Relaxed crystal structures

ZrTe2 (P-3m1), relaxed in vdW-DF-cx:
{"group": "P-3m1", "cell": {"a": 3.89, "c": 6.605}, "sites": [["Zr", "1a", 0, 0, 0], ["Te", "2d", "1/3", "2/3", 0.2754]]}

SiTe2 (P-3m1), relaxed in vdW-DF-cx:
{"group": "P-3m1", "cell": {"a": 3.764, "c": 6.552}, "sites": [["Si", "1a", 0, 0, 0], ["Te", "2d", "1/3", "2/3", 0.2511]]}

SbTe2 (P-3m1), relaxed in vdW-DF-cx:
{"group": "P-3m1", "cell": {"a": 4.4, "c": 5.556}, "sites": [["Sb", "1a", 0, 0, 0], ["Te", "2d", "1/3", "2/3", 0.3135]]}

PdTe2 (P-3m1), relaxed in vdW-DF-cx:
{"group": "P-3m1", "cell": {"a": 4.05, "c": 5.102}, "sites": [["Pd", "1a", 0, 0, 0], ["Te", "2d", "1/3", "2/3", 0.2684]]}

TiTe2 (P-3m1), relaxed in vdW-DF-cx:
{"group": "P-3m1", "cell": {"a": 3.717, "c": 6.452}, "sites": [["Ti", "1a", 0, 0, 0], ["Te", "2d", "1/3", "2/3", 0.2675]]}

NbTe2 (P-3m1), relaxed in vdW-DF-cx:
{"group": "P-3m1", "cell": {"a": 3.646, "c": 6.689}, "sites": [["Nb", "1a", 0, 0, 0], ["Te", "2d", "1/3", "2/3", 0.2744]]}

RhTe2 (P-3m1), relaxed in vdW-DF-cx:
{"group": "P-3m1", "cell": {"a": 3.914, "c": 5.333}, "sites": [["Rh", "1a", 0, 0, 0], ["Te", "2d", "1/3", "2/3", 0.2582]]}
